Relaxed structures: SbBiTeSe2

In SbBiTeSe2, a fraction x of the Bi atoms was replaced by P. Every composition used one cell of 10 atoms with 2 of these sites, and the atoms and the lattice relaxed.

SbBiTeSe2 (Cm), relaxed in SCAN+rVV10 (VASP):
{"group": "Cm", "cell": {"a": 14.746, "b": 4.146, "c": 9.927, "beta": 95.54}, "sites": [["Bi", "2a", 0.1214, 0.5, 0.4725], ["Bi", "2a", 0.3804, 0, 0.5348], ["Sb", "2a", 0.1986, 0, 0.1371], ["Sb", "2a", 0.3116, 0.5, 0.8608], ["Se", "2a", 0.2276, 0, 0.6715], ["Se", "2a", 0.2771, 0.5, 0.3454], ["Se", "2a", 0.3722, 0, 0.0364], ["Se", "2a", 0.4662, 0.5, 0.6985], ["Te", "2a", 0.0252, 0, 0.2906], ["Te", "2a", 0.1196, 0.5, 0.9524]]}

Sb2BiPTe2Se4 (Cm), relaxed in rVV10 (our DFT code):
{"group": "Cm", "cell": {"a": 14.2, "b": 4.137, "c": 10.306, "beta": 98.53}, "sites": [["Bi", "2a", 0.3874, 0, 0.5473], ["P", "2a", 0.1184, 0.5, 0.4365], ["Sb", "2a", 0.2054, 0, 0.1288], ["Sb", "2a", 0.3087, 0.5, 0.8501], ["Se", "2a", 0.2234, 0, 0.6679], ["Se", "2a", 0.264, 0.5, 0.3597], ["Se", "2a", 0.3792, 0, 0.0454], ["Se", "2a", 0.4764, 0.5, 0.7149], ["Te", "2a", 0.0245, 0, 0.3004], ["Te", "2a", 0.1125, 0.5, 0.9491]]}

Sb2BiPTe2Se4 (Cm), relaxed in SCAN+rVV10 (VASP):
{"group": "Cm", "cell": {"a": 14.21, "b": 4.042, "c": 10.121, "beta": 97.23}, "sites": [["Bi", "2a", 0.3857, 0, 0.5477], ["P", "2a", 0.1192, 0.5, 0.434], ["Sb", "2a", 0.2062, 0, 0.1313], ["Sb", "2a", 0.3073, 0.5, 0.8516], ["Se", "2a", 0.2249, 0, 0.6708], ["Se", "2a", 0.2622, 0.5, 0.3571], ["Se", "2a", 0.3769, 0, 0.0443], ["Se", "2a", 0.4736, 0.5, 0.7106], ["Te", "2a", 0.0291, 0, 0.3007], ["Te", "2a", 0.1149, 0.5, 0.9518]]}

Sb2BiPTe2Se4 (Cm), relaxed in LDA (CP2K):
{"group": "Cm", "cell": {"a": 13.811, "b": 4.025, "c": 9.85, "beta": 98.18}, "sites": [["Bi", "2a", 0.3902, 0, 0.542], ["P", "2a", 0.1269, 0.5, 0.4518], ["Sb", "2a", 0.2005, 0, 0.1324], ["Sb", "2a", 0.3051, 0.5, 0.8477], ["Se", "2a", 0.2194, 0, 0.6561], ["Se", "2a", 0.2691, 0.5, 0.3555], ["Se", "2a", 0.3769, 0, 0.0396], ["Se", "2a", 0.4767, 0.5, 0.7183], ["Te", "2a", 0.0283, 0, 0.3088], ["Te", "2a", 0.1069, 0.5, 0.9478]]}
